Computed properties of Zr3MnPd4 (P4/mmm)

This crystal was built from Ti3MnPd4 (P4/mmm; itself a constructed crystal) by replacing Ti by Zr.

The geometry is from PBEsol (VASP, 500 eV cutoff) under symmetry constraints. Single-point runs followed with MS-PBEl (VASP). Values from the machine-learned potential MACE-MPA-0 and r2SCAN (VASP) follow a separate relaxation.

Computing times, on virtual CPUs of a shared Intel Xeon server
Method | k-points | One run
PBEsol (VASP) | 12×12×3 | 1.7 min on 2 CPUs
MS-PBEl (VASP) | 12×12×3 | 7.9 min on 1 CPU
r2SCAN (VASP) | 12×12×3 | 2.4 min on 4 CPUs
MACE-MPA-0 | n/a | under 1 s on 1 CPU
One run is the wall time to compute the 8-atom cell from scratch, at fixed geometry with those k-points, plus any analysis of its bands, orbitals and charges, which differs between methods.

The properties listed below are for a state with no moment on Mn. The formation energy's elemental references include antiferromagnetic fcc Mn. MS-PBEl is a meta-GGA “made simple”, meant for molecules on metals. The density of states is a broadened average over interpolated bands, and can be 20% or more from the value at the Fermi level itself.

Property | Method and value
Formation energy (eV/atom) | PBEsol gives −0.572, MACE-MPA-0 gives −0.574, r2SCAN gives −0.554
Volume per atom (Å³) | PBEsol gives 16.48, MACE-MPA-0 gives 17.61, r2SCAN gives 16.96
Bulk modulus (GPa) | MACE-MPA-0 gives 102
Density of states at E_F (states/eV per atom) | PBEsol gives 0.72, MS-PBEl gives 0.57, r2SCAN gives 0.60

It has no band gap in PBEsol, and the states at the Fermi level are mainly Mn d, Zr d and Pd d.

At 0 K, MACE-MPA-0 finds no imaginary vibration in a supercell of 32 atoms.

The crystal is tetragonal (P4/mmm). Its primitive cell in extended XYZ format, in Å:
8
Lattice="-3.3303 0 0 0 -3.3303 0 0 0 11.8857" pbc="T T T"
Zr 0 0 0
Zr -1.665 -1.665 4.425
Zr -1.665 -1.665 7.461
Mn 0 0 5.943
Pd 0 0 2.992
Pd 0 0 8.894
Pd -1.665 -1.665 1.435
Pd -1.665 -1.665 10.45